Relaxed crystal structures

BeSiB2N4 (Pmn21), relaxed in r2SCAN:
{"group": "Pmn2_1", "cell": {"a": 5.389, "b": 4.726, "c": 4.43}, "sites": [["B", "4b", 0.2497, 0.3436, 0], ["Be", "2a", 0, 0.8236, 0.9969], ["Si", "2a", 0, 0.1688, 0.496], ["N", "4b", 0.251, 0.3529, 0.3582], ["N", "2a", 0, 0.8166, 0.3881], ["N", "2a", 0, 0.1844, 0.8893]]}

Be4GeSi3N8 (P1), relaxed in r2SCAN:
{"group": "P1", "cell": {"a": 5.013, "b": 5.785, "c": 4.714, "alpha": 89.97, "beta": 90.07, "gamma": 90}, "sites": [["Be", "1a", 0.083, 0.625, 0], ["Be", "1a", 0.9171, 0.377, 0.5038], ["Be", "1a", 0.587, 0.8715, 0.0002], ["Be", "1a", 0.4235, 0.1245, 0.5039], ["Ge", "1a", 0.0887, 0.1248, 0.0033], ["Si", "1a", 0.915, 0.8707, 0.5026], ["Si", "1a", 0.5871, 0.3789, 0.0005], ["Si", "1a", 0.4157, 0.6248, 0.4996], ["N", "1a", 0.081, 0.1217, 0.3968], ["N", "1a", 0.9156, 0.8655, 0.873], ["N", "1a", 0.5794, 0.379, 0.3725], ["N", "1a", 0.4191, 0.6213, 0.8726], ["N", "1a", 0.0875, 0.6285, 0.3784], ["N", "1a", 0.9117, 0.3841, 0.8768], ["N", "1a", 0.5871, 0.8698, 0.3794], ["N", "1a", 0.4352, 0.127, 0.8775]]}
